Relaxed crystal structures

MnCN2 (R-3m), relaxed in r2SCAN+rVV10:
{"group": "R-3m", "cell": {"a": 3.302, "c": 14.278}, "sites": [["Mn", "3b", 0, 0, 0.5], ["C", "3a", 0, 0, 0], ["N", "6c", 0, 0, 0.0861]]}

NiCN2 (P63/mmc), relaxed in r2SCAN+rVV10:
{"group": "P6_3/mmc", "cell": {"a": 3.11, "c": 9.235}, "sites": [["Ni", "2a", 0, 0, 0], ["C", "2c", "1/3", "2/3", 0.25], ["N", "4f", "1/3", "2/3", 0.1172]]}

Cr2(CN2)3 (C2/m), relaxed in r2SCAN+rVV10:
{"group": "C2/m", "cell": {"a": 5.39, "b": 9.478, "c": 5.009, "beta": 110.59}, "sites": [["Cr", "4g", 0, 0.3369, 0], ["C", "2d", 0.5, 0, 0.5], ["C", "4h", 0, 0.1848, 0.5], ["N", "4i", 0.4507, 0, 0.2432], ["N", "8j", 0.8919, 0.1883, 0.2409]]}

CoCN2 (P63/mmc), relaxed in r2SCAN+rVV10:
{"group": "P6_3/mmc", "cell": {"a": 3.149, "c": 9.349}, "sites": [["Co", "2a", 0, 0, 0], ["C", "2c", "1/3", "2/3", 0.25], ["N", "4f", "1/3", "2/3", 0.1188]]}

Co2(CN2)3 (C2/m), relaxed in r2SCAN+rVV10:
{"group": "C2/m", "cell": {"a": 5.084, "b": 9.091, "c": 4.803, "beta": 108.7}, "sites": [["Co", "4g", 0, 0.337, 0], ["C", "2d", 0.5, 0, 0.5], ["C", "4h", 0, 0.182, 0.5], ["N", "4i", 0.4258, 0, 0.2317], ["N", "8j", 0.8861, 0.1879, 0.234]]}

BeCN2 (Cm), relaxed in r2SCAN+rVV10:
{"group": "Cm", "cell": {"a": 10.92, "b": 2.969, "c": 6.213, "beta": 133.64}, "sites": [["Be", "2a", 0.7829, 0, 0.7478], ["Be", "2a", 0.0765, 0, 0.8158], ["N", "2a", 0.0061, 0, 0.0012], ["C", "2a", 0.1082, 0, 0.273], ["N", "2a", 0.2119, 0, 0.545], ["N", "2a", 0.6994, 0, 0.9139], ["C", "2a", 0.8155, 0, 0.199], ["N", "2a", 0.9167, 0, 0.4579]]}

BeCN2 (Cm), relaxed in r2SCAN+rVV10:
{"group": "Cm", "cell": {"a": 9.38, "b": 2.971, "c": 10.634, "beta": 103.42}, "sites": [["Be", "2a", 0.822, 0, 0.9103], ["Be", "2a", 0.2136, 0, 0.6657], ["Be", "2a", 0.6085, 0, 0.4197], ["Be", "2a", 0.0064, 0, 0.1735], ["N", "2a", 0.0045, 0, 0.006], ["C", "2a", 0.1211, 0, 0.9729], ["N", "2a", 0.2392, 0, 0.9423], ["N", "2a", 0.8066, 0, 0.7381], ["C", "2a", 0.9351, 0, 0.715], ["N", "2a", 0.0504, 0, 0.6921], ["N", "2a", 0.2018, 0, 0.4942], ["C", "2a", 0.3298, 0, 0.4689], ["N", "2a", 0.4437, 0, 0.4432], ["N", "2a", 0.5996, 0, 0.2494], ["C", "2a", 0.7265, 0, 0.2219], ["N", "2a", 0.839, 0, 0.1932]]}
